Relaxed crystal structures

LiBaScF6 (F-43m), relaxed in r2SCAN:
{"group": "F-43m", "cell": {"a": 8.07}, "sites": [["Ba", "4c", 0.25, 0.25, 0.25], ["Li", "4b", 0.5, 0.5, 0.5], ["Sc", "4a", 0, 0, 0], ["F", "24f", 0.2487, 0, 0]]}

NaScF4 (Cc), relaxed in r2SCAN:
{"group": "Cc", "cell": {"a": 7.022, "b": 10.431, "c": 5.205, "beta": 130.56}, "sites": [["Na", "4a", 0, 0.1243, 0], ["Sc", "4a", 0.0152, 0.3893, 0.5217], ["F", "4a", 0.1195, 0.2929, 0.3128], ["F", "4a", 0.2352, 0.233, 0.88], ["F", "4a", 0.2366, 0.4744, 1.0007], ["F", "4a", 0.2836, 0.0148, 0.5534]]}

BaMgScF7 (Amm2), relaxed in r2SCAN:
{"group": "Amm2", "cell": {"a": 3.988, "b": 6.574, "c": 10.387}, "sites": [["Ba", "2a", 0, 0, 0], ["Sc", "2b", 0.5, 0, 0.3157], ["Mg", "2b", 0.5, 0, 0.6976], ["F", "2b", 0.5, 0, 0.5071], ["F", "2a", 0, 0, 0.2967], ["F", "2a", 0, 0, 0.7223], ["F", "4e", 0.5, 0.1855, 0.1491], ["F", "4e", 0.5, 0.1906, 0.8681]]}

KBaScF6 (P3m1), relaxed in r2SCAN:
{"group": "P3m1", "cell": {"a": 5.863, "c": 4.505}, "sites": [["Sc", "1a", 0, 0, 0], ["Ba", "1b", "1/3", "2/3", 0.7007], ["K", "1c", "2/3", "1/3", 0.2644], ["F", "3d", 0.1729, 0.8271, 0.219], ["F", "3d", 0.8359, 0.1641, 0.7495]]}

KBaScF6 (P3), relaxed in r2SCAN:
{"group": "P3", "cell": {"a": 5.902, "c": 4.477}, "sites": [["K", "1a", 0, 0, 0], ["Ba", "1b", "1/3", "2/3", 0.4347], ["Sc", "1c", "2/3", "1/3", 0.7357], ["F", "3d", 0.0107, 0.4696, 0.9523], ["F", "3d", 0.3416, 0.2067, 0.4845]]}

KBaScF6 (F-43m), relaxed in r2SCAN:
{"group": "F-43m", "cell": {"a": 8.279}, "sites": [["Sc", "4a", 0, 0, 0], ["Ba", "4c", 0.25, 0.25, 0.25], ["K", "4d", 0.75, 0.75, 0.75], ["F", "24f", 0.2402, 0, 0]]}

LaScF6 (R-3m), relaxed in r2SCAN:
{"group": "R-3m", "cell": {"a": 7.058, "c": 7.213}, "sites": [["Sc", "3a", 0, 0, 0], ["La", "3b", 0, 0, 0.5], ["F", "18h", 0.1249, 0.2498, 0.1783]]}

NaScF4 (P4/nbm), relaxed in r2SCAN:
{"group": "P4/nbm", "origin": 1, "cell": {"a": 5.054, "c": 5.43}, "sites": [["Sc", "2a", 0, 0, 0], ["Na", "2d", 0, 0.5, 0.5], ["F", "8m", 0.2251, 0.7251, 0.2178]]}

NaScF4 (P4/nbm), relaxed in PBEsol:
{"group": "P4/nbm", "origin": 2, "cell": {"a": 5.185, "c": 5.377}, "sites": [["Na", "2a", 0.25, 0.25, 0], ["Sc", "2d", 0.75, 0.25, 0.5], ["F", "8m", 0.0356, 0.9644, 0.2748]]}

NaScF4 (P4/nbm), relaxed in r2SCAN:
{"group": "P4/nbm", "origin": 2, "cell": {"a": 5.152, "c": 5.343}, "sites": [["Na", "2a", 0.25, 0.25, 0], ["Sc", "2d", 0.75, 0.25, 0.5], ["F", "8m", 0.0298, 0.9702, 0.2739]]}
